Relaxed crystal structures

MgNi3Si2 (P63/mmc), relaxed in r2SCAN:
{"group": "P6_3/mmc", "cell": {"a": 3.904, "c": 11.132}, "sites": [["Mg", "2b", 0, 0, 0.25], ["Ni", "2a", 0, 0, 0], ["Ni", "4f", "1/3", "2/3", 0.12], ["Si", "4f", "1/3", "2/3", 0.5885]]}

CsAu3Si2 (Pmmn), relaxed in r2SCAN:
{"group": "Pmmn", "origin": 2, "cell": {"a": 4.716, "b": 12.342, "c": 4.885}, "sites": [["Cs", "2a", 0.25, 0.25, 0.1824], ["Au", "2b", 0.25, 0.75, 0.3411], ["Au", "4e", 0.25, 0.0019, 0.8278], ["Si", "4e", 0.25, 0.55, 0.3401]]}

HfTa3Si2 (Fmm2), relaxed in r2SCAN:
{"group": "Fmm2", "cell": {"a": 5.089, "b": 8.89, "c": 8.769}, "sites": [["Hf", "4a", 0, 0, 0], ["Ta", "4a", 0, 0, 0.325], ["Ta", "8c", 0, 0.1612, 0.6582], ["Si", "8b", 0.25, 0.25, 0.4075]]}

LaCo3Si2 (Imma), relaxed in r2SCAN:
{"group": "Imma", "cell": {"a": 6.733, "b": 9.351, "c": 5.373}, "sites": [["La", "4e", 0, 0.25, 0.7097], ["Co", "4c", 0.25, 0.25, 0.25], ["Co", "8f", 0.2823, 0, 0], ["Si", "8h", 0, 0.0779, 0.1992]]}

TiTa3Si2 (Fmm2), relaxed in r2SCAN:
{"group": "Fmm2", "cell": {"a": 5.015, "b": 8.731, "c": 8.681}, "sites": [["Ti", "4a", 0, 0, 0], ["Ta", "4a", 0, 0, 0.3251], ["Ta", "8c", 0, 0.1602, 0.6652], ["Si", "8b", 0.25, 0.25, 0.4159]]}
